Relaxed structures from a DFT study of the etch step *MoO2 + *F → MoO2F(g) (the Mo is an adatom, and takes F from the terrace) on Mo(110) with 3.6 F per nm² on its terrace

They can include metastable forms and reference structures, such as a clean host or a free molecule. Learned potentials proposed many of the starting structures, and made any amorphous part.

A slab (F4Mo65O2), relaxed in r2SCAN+rVV10 with the first 32 atoms held:
71
Lattice="10.8912 0 0 -3.6304 10.2683 0 0 0 22.5" pbc="T T F"
Mo 0.908 1.284 6
Mo 3.63 1.284 6
Mo 6.353 1.284 6
Mo 9.076 1.284 6
Mo 0 3.851 6
Mo 2.723 3.851 6
Mo 5.446 3.851 6
Mo 8.168 3.851 6
Mo -0.908 6.418 6
Mo 1.815 6.418 6
Mo 4.538 6.418 6
Mo 7.261 6.418 6
Mo -1.815 8.985 6
Mo 0.908 8.985 6
Mo 3.63 8.985 6
Mo 6.353 8.985 6
Mo 0 0 8.223
Mo 2.723 0 8.223
Mo 5.446 0 8.223
Mo 8.168 0 8.223
Mo -0.908 2.567 8.223
Mo 1.815 2.567 8.223
Mo 4.538 2.567 8.223
Mo 7.261 2.567 8.223
Mo -1.815 5.134 8.223
Mo 0.908 5.134 8.223
Mo 3.63 5.134 8.223
Mo 6.353 5.134 8.223
Mo -2.723 7.701 8.223
Mo 0 7.701 8.223
Mo 2.723 7.701 8.223
Mo 5.446 7.701 8.223
Mo 3.578 1.226 10.394
Mo 0.895 1.276 10.402
Mo 6.376 1.275 10.431
Mo 2.71 3.827 10.442
Mo 5.473 3.878 10.437
Mo -0.902 6.409 10.432
Mo 4.548 6.44 10.413
Mo 9.065 1.305 10.491
Mo 0.002 3.835 10.474
Mo 8.167 3.856 10.512
Mo 1.797 6.412 10.485
Mo 7.284 6.441 10.457
Mo -1.825 8.972 10.469
Mo 0.911 8.959 10.483
Mo 3.641 8.986 10.459
Mo 6.357 8.991 10.477
Mo 2.673 0.061 12.542
Mo 4.568 2.425 12.459
Mo 0.032 0.077 12.614
Mo 8.048 0.092 12.612
Mo -0.786 2.498 12.601
Mo -1.813 5.186 12.629
Mo 3.662 5.167 12.619
Mo -2.644 7.611 12.603
Mo 2.833 7.673 12.644
Mo 5.39 7.697 12.614
Mo 1.894 10.221 12.637
Mo 1.84 2.636 12.7
Mo 6.288 5.131 12.667
Mo 0.912 5.201 12.664
Mo -0.082 7.701 12.668
Mo 7.187 2.582 12.836
O 2.298 4.211 13.928
F 6.92 8.579 14.007
F 0.348 9.456 14.026
F 9.14 3.609 14.104
F 1.27 6.952 14.119
Mo 4.633 3.774 14.364
O 6.58 3.804 14.352

A slab (F4Mo65O2), relaxed in r2SCAN+rVV10 with the first 32 atoms held:
71
Lattice="10.8912 0 0 -3.6304 10.2683 0 0 0 22.5" pbc="T T F"
Mo 0.908 1.284 6
Mo 3.63 1.284 6
Mo 6.353 1.284 6
Mo 9.076 1.284 6
Mo 0 3.851 6
Mo 2.723 3.851 6
Mo 5.446 3.851 6
Mo 8.168 3.851 6
Mo -0.908 6.418 6
Mo 1.815 6.418 6
Mo 4.538 6.418 6
Mo 7.261 6.418 6
Mo -1.815 8.985 6
Mo 0.908 8.985 6
Mo 3.63 8.985 6
Mo 6.353 8.985 6
Mo 0 0 8.223
Mo 2.723 0 8.223
Mo 5.446 0 8.223
Mo 8.168 0 8.223
Mo -0.908 2.567 8.223
Mo 1.815 2.567 8.223
Mo 4.538 2.567 8.223
Mo 7.261 2.567 8.223
Mo -1.815 5.134 8.223
Mo 0.908 5.134 8.223
Mo 3.63 5.134 8.223
Mo 6.353 5.134 8.223
Mo -2.723 7.701 8.223
Mo 0 7.701 8.223
Mo 2.723 7.701 8.223
Mo 5.446 7.701 8.223
Mo 3.584 1.225 10.394
Mo 0.906 1.265 10.401
Mo 6.369 1.273 10.426
Mo 2.712 3.826 10.444
Mo 5.474 3.87 10.435
Mo -0.899 6.411 10.438
Mo 4.565 6.428 10.416
Mo 7.285 6.431 10.448
Mo 9.064 1.295 10.499
Mo 0.003 3.829 10.474
Mo 8.16 3.851 10.514
Mo 1.807 6.41 10.485
Mo -1.816 8.973 10.464
Mo 0.914 8.963 10.481
Mo 3.652 8.984 10.466
Mo 6.353 8.992 10.478
Mo 4.575 2.413 12.458
Mo 0.073 0.044 12.621
Mo 2.635 0.041 12.564
Mo 8.07 0.069 12.627
Mo -0.777 2.537 12.584
Mo 3.676 5.148 12.627
Mo -1.787 5.174 12.634
Mo -2.633 7.595 12.57
Mo 2.803 7.648 12.623
Mo 5.439 7.668 12.627
Mo 1.914 10.201 12.63
Mo 1.845 2.623 12.7
Mo 0.923 5.197 12.675
Mo 6.303 5.174 12.684
Mo -0.042 7.692 12.665
Mo 7.203 2.56 12.816
O 2.305 4.197 13.924
F 5.807 9.406 14.025
F 0.336 9.454 14.027
F 9.179 3.622 14.12
F 1.267 6.915 14.139
O 6.608 3.792 14.324
Mo 4.66 3.762 14.364

A slab (F4Mo65O2), relaxed in r2SCAN+rVV10 with the first 32 atoms held:
71
Lattice="10.8912 0 0 -3.6304 10.2683 0 0 0 22.5" pbc="T T F"
Mo 0.908 1.284 6
Mo 3.63 1.284 6
Mo 6.353 1.284 6
Mo 9.076 1.284 6
Mo 0 3.851 6
Mo 2.723 3.851 6
Mo 5.446 3.851 6
Mo 8.168 3.851 6
Mo -0.908 6.418 6
Mo 1.815 6.418 6
Mo 4.538 6.418 6
Mo 7.261 6.418 6
Mo -1.815 8.985 6
Mo 0.908 8.985 6
Mo 3.63 8.985 6
Mo 6.353 8.985 6
Mo 0 0 8.223
Mo 2.723 0 8.223
Mo 5.446 0 8.223
Mo 8.168 0 8.223
Mo -0.908 2.567 8.223
Mo 1.815 2.567 8.223
Mo 4.538 2.567 8.223
Mo 7.261 2.567 8.223
Mo -1.815 5.134 8.223
Mo 0.908 5.134 8.223
Mo 3.63 5.134 8.223
Mo 6.353 5.134 8.223
Mo -2.723 7.701 8.223
Mo 0 7.701 8.223
Mo 2.723 7.701 8.223
Mo 5.446 7.701 8.223
Mo 3.58 1.222 10.395
Mo 0.898 1.271 10.407
Mo 6.37 1.272 10.441
Mo 2.713 3.826 10.448
Mo 5.468 3.88 10.436
Mo -0.901 6.41 10.437
Mo 4.545 6.433 10.413
Mo 9.069 1.304 10.505
Mo 0.009 3.846 10.481
Mo 8.162 3.859 10.51
Mo 1.801 6.413 10.455
Mo 7.282 6.441 10.454
Mo -1.824 8.971 10.477
Mo 0.902 8.968 10.455
Mo 3.635 8.996 10.454
Mo 6.351 9.003 10.496
Mo 4.55 2.431 12.452
Mo 2.639 0.053 12.571
Mo -0.771 2.531 12.619
Mo 0.894 5.224 12.629
Mo 3.597 5.226 12.637
Mo 9.047 5.188 12.628
Mo 8.197 7.59 12.575
Mo 0.054 7.681 12.612
Mo 2.788 7.723 12.581
Mo 5.416 7.666 12.614
Mo 1.891 10.171 12.641
Mo 0.094 0.062 12.663
Mo 8.017 0.133 12.651
Mo 1.833 2.623 12.704
Mo 6.257 5.141 12.672
Mo 7.137 2.641 12.825
O 2.274 4.201 13.934
F 6.901 8.542 14.003
F 9.57 0.732 14.111
F 9.095 3.588 14.104
F 0.232 9.451 14.078
Mo 4.571 3.781 14.353
O 6.518 3.823 14.368

A slab (F3Mo64), relaxed in r2SCAN+rVV10 with the first 32 atoms held:
67
Lattice="10.8912 0 0 -3.6304 10.2683 0 0 0 22.5" pbc="T T F"
Mo 0.908 1.284 6
Mo 3.63 1.284 6
Mo 6.353 1.284 6
Mo 9.076 1.284 6
Mo 0 3.851 6
Mo 2.723 3.851 6
Mo 5.446 3.851 6
Mo 8.168 3.851 6
Mo -0.908 6.418 6
Mo 1.815 6.418 6
Mo 4.538 6.418 6
Mo 7.261 6.418 6
Mo -1.815 8.985 6
Mo 0.908 8.985 6
Mo 3.63 8.985 6
Mo 6.353 8.985 6
Mo 0 0 8.223
Mo 2.723 0 8.223
Mo 5.446 0 8.223
Mo 8.168 0 8.223
Mo -0.908 2.567 8.223
Mo 1.815 2.567 8.223
Mo 4.538 2.567 8.223
Mo 7.261 2.567 8.223
Mo -1.815 5.134 8.223
Mo 0.908 5.134 8.223
Mo 3.63 5.134 8.223
Mo 6.353 5.134 8.223
Mo -2.723 7.701 8.223
Mo 0 7.701 8.223
Mo 2.723 7.701 8.223
Mo 5.446 7.701 8.223
Mo 0.901 1.293 10.437
Mo 6.358 1.282 10.44
Mo 2.717 3.848 10.449
Mo -0.003 3.859 10.449
Mo 5.442 3.853 10.45
Mo 8.168 3.855 10.447
Mo -0.901 6.404 10.432
Mo 4.526 6.417 10.438
Mo 3.631 1.27 10.463
Mo 9.084 1.286 10.472
Mo 1.812 6.416 10.459
Mo 7.263 6.431 10.463
Mo -1.809 8.981 10.464
Mo 0.907 8.981 10.47
Mo 3.628 8.99 10.46
Mo 6.353 8.997 10.488
Mo 2.635 0.067 12.609
Mo 8.03 0.084 12.625
Mo 1.843 2.558 12.571
Mo 4.524 2.592 12.575
Mo 7.194 2.62 12.583
Mo 9.957 2.574 12.595
Mo 3.622 5.135 12.592
Mo 6.356 5.121 12.572
Mo 9.063 5.117 12.584
Mo 0.895 5.164 12.575
Mo -2.67 7.644 12.58
Mo 2.829 7.642 12.587
Mo -0.01 7.676 12.621
Mo 5.399 7.696 12.631
Mo 1.879 10.243 12.635
Mo -3.535 10.263 12.663
F 6.897 8.498 14.044
F 0.309 9.429 14.049
F 9.641 0.817 14.078

A slab (F4Mo65O2), relaxed in r2SCAN+rVV10 with the first 32 atoms held:
71
Lattice="10.8912 0 0 -3.6304 10.2683 0 0 0 22.5" pbc="T T F"
Mo 0.908 1.284 6
Mo 3.63 1.284 6
Mo 6.353 1.284 6
Mo 9.076 1.284 6
Mo 0 3.851 6
Mo 2.723 3.851 6
Mo 5.446 3.851 6
Mo 8.168 3.851 6
Mo -0.908 6.418 6
Mo 1.815 6.418 6
Mo 4.538 6.418 6
Mo 7.261 6.418 6
Mo -1.815 8.985 6
Mo 0.908 8.985 6
Mo 3.63 8.985 6
Mo 6.353 8.985 6
Mo 0 0 8.223
Mo 2.723 0 8.223
Mo 5.446 0 8.223
Mo 8.168 0 8.223
Mo -0.908 2.567 8.223
Mo 1.815 2.567 8.223
Mo 4.538 2.567 8.223
Mo 7.261 2.567 8.223
Mo -1.815 5.134 8.223
Mo 0.908 5.134 8.223
Mo 3.63 5.134 8.223
Mo 6.353 5.134 8.223
Mo -2.723 7.701 8.223
Mo 0 7.701 8.223
Mo 2.723 7.701 8.223
Mo 5.446 7.701 8.223
Mo 6.367 1.29 10.449
Mo 2.721 3.814 10.427
Mo 5.456 3.863 10.437
Mo -1.817 8.968 10.443
Mo 3.658 9.008 10.419
Mo 0.92 1.269 10.463
Mo 3.637 1.277 10.451
Mo 9.084 1.284 10.483
Mo 0.002 3.835 10.462
Mo 8.189 3.84 10.473
Mo -0.896 6.401 10.49
Mo 1.818 6.388 10.459
Mo 4.529 6.436 10.456
Mo 7.24 6.432 10.458
Mo 0.901 8.978 10.452
Mo 6.361 8.991 10.45
Mo 4.602 2.481 12.624
Mo 1.786 2.575 12.589
Mo 7.154 2.62 12.6
Mo 3.652 5.051 12.592
Mo 8.982 5.198 12.618
Mo -2.682 7.667 12.599
Mo -0.061 7.765 12.65
Mo 2.68 7.823 12.636
Mo -3.597 10.203 12.559
Mo -0.869 10.22 12.629
Mo 4.564 10.228 12.637
Mo 1.862 10.267 12.564
Mo -0.746 2.555 12.671
Mo 1.055 5.127 12.685
Mo 6.438 5.076 12.654
Mo 5.368 7.71 12.669
O 1.311 6.773 13.907
F 8.477 1.731 14.009
O 5.122 5.993 14
F 3.04 1.724 14.083
F -0.795 4.233 14.114
Mo 3.391 6.649 14.627
F 2.6 6.93 16.304

A slab (F4Mo65O2), relaxed in r2SCAN+rVV10 with the first 32 atoms held:
71
Lattice="10.8912 0 0 -3.6304 10.2683 0 0 0 22.5" pbc="T T F"
Mo 0.908 1.284 6
Mo 3.63 1.284 6
Mo 6.353 1.284 6
Mo 9.076 1.284 6
Mo 0 3.851 6
Mo 2.723 3.851 6
Mo 5.446 3.851 6
Mo 8.168 3.851 6
Mo -0.908 6.418 6
Mo 1.815 6.418 6
Mo 4.538 6.418 6
Mo 7.261 6.418 6
Mo -1.815 8.985 6
Mo 0.908 8.985 6
Mo 3.63 8.985 6
Mo 6.353 8.985 6
Mo 0 0 8.223
Mo 2.723 0 8.223
Mo 5.446 0 8.223
Mo 8.168 0 8.223
Mo -0.908 2.567 8.223
Mo 1.815 2.567 8.223
Mo 4.538 2.567 8.223
Mo 7.261 2.567 8.223
Mo -1.815 5.134 8.223
Mo 0.908 5.134 8.223
Mo 3.63 5.134 8.223
Mo 6.353 5.134 8.223
Mo -2.723 7.701 8.223
Mo 0 7.701 8.223
Mo 2.723 7.701 8.223
Mo 5.446 7.701 8.223
Mo 3.625 1.277 10.444
Mo 2.714 3.824 10.408
Mo 5.468 3.855 10.448
Mo 8.173 3.855 10.437
Mo 4.544 6.447 10.444
Mo 0.894 8.987 10.437
Mo 6.355 8.995 10.403
Mo 0.901 1.282 10.481
Mo 6.361 1.289 10.458
Mo 9.078 1.285 10.482
Mo -0.011 3.838 10.458
Mo -0.894 6.406 10.496
Mo 1.823 6.408 10.464
Mo 7.259 6.425 10.482
Mo -1.826 8.975 10.469
Mo 3.648 9.01 10.451
Mo 5.393 0.07 12.633
Mo 4.483 2.537 12.584
Mo 1.851 2.592 12.631
Mo 7.23 2.597 12.614
Mo -0.937 2.683 12.595
Mo 3.683 5.007 12.621
Mo 6.407 5.045 12.625
Mo -1.76 5.084 12.632
Mo 2.638 7.774 12.61
Mo 8.061 7.792 12.594
Mo -0.791 10.214 12.591
Mo 4.595 10.187 12.576
Mo 7.222 10.195 12.628
Mo 1.044 5.126 12.677
Mo 5.418 7.652 12.697
Mo 0 7.766 12.697
O 5.045 6.051 13.913
F 0.35 1.666 14.018
F -1.595 6.818 14.044
F 6.982 0.789 14.067
O 1.262 6.788 14.05
Mo 3.008 6.135 14.641
F 3.786 5.801 16.317

A slab (F4Mo65O2), relaxed in r2SCAN+rVV10 with the first 32 atoms held:
71
Lattice="10.8912 0 0 -3.6304 10.2683 0 0 0 22.5" pbc="T T F"
Mo 0.908 1.284 6
Mo 3.63 1.284 6
Mo 6.353 1.284 6
Mo 9.076 1.284 6
Mo 0 3.851 6
Mo 2.723 3.851 6
Mo 5.446 3.851 6
Mo 8.168 3.851 6
Mo -0.908 6.418 6
Mo 1.815 6.418 6
Mo 4.538 6.418 6
Mo 7.261 6.418 6
Mo -1.815 8.985 6
Mo 0.908 8.985 6
Mo 3.63 8.985 6
Mo 6.353 8.985 6
Mo 0 0 8.223
Mo 2.723 0 8.223
Mo 5.446 0 8.223
Mo 8.168 0 8.223
Mo -0.908 2.567 8.223
Mo 1.815 2.567 8.223
Mo 4.538 2.567 8.223
Mo 7.261 2.567 8.223
Mo -1.815 5.134 8.223
Mo 0.908 5.134 8.223
Mo 3.63 5.134 8.223
Mo 6.353 5.134 8.223
Mo -2.723 7.701 8.223
Mo 0 7.701 8.223
Mo 2.723 7.701 8.223
Mo 5.446 7.701 8.223
Mo 6.361 1.293 10.434
Mo 2.712 3.819 10.415
Mo 8.177 3.849 10.428
Mo 4.549 6.445 10.448
Mo 0.908 8.981 10.426
Mo 3.653 8.999 10.432
Mo 6.355 8.999 10.42
Mo 0.91 1.284 10.502
Mo 3.627 1.285 10.467
Mo 9.091 1.287 10.469
Mo -0.012 3.848 10.45
Mo 5.472 3.85 10.451
Mo -0.892 6.409 10.5
Mo 1.825 6.408 10.465
Mo 7.261 6.427 10.487
Mo -1.817 8.975 10.476
Mo 5.487 0.005 12.572
Mo 4.579 2.459 12.636
Mo 7.246 2.565 12.577
Mo 9.941 2.665 12.594
Mo 3.707 5.01 12.602
Mo -1.778 5.083 12.629
Mo 6.407 5.062 12.624
Mo 2.648 7.794 12.635
Mo 8.065 7.777 12.606
Mo -0.778 10.186 12.623
Mo 4.528 10.217 12.552
Mo 7.231 10.174 12.633
Mo 1.794 2.649 12.664
Mo 1.08 5.103 12.679
Mo 5.429 7.638 12.704
Mo -0.028 7.794 12.717
O 5.056 6.041 13.924
F 0.289 1.628 14.012
F -1.565 6.807 14.048
O 1.273 6.793 14.035
F 3.014 1.705 14.11
Mo 3.01 6.092 14.627
F 3.751 5.68 16.302
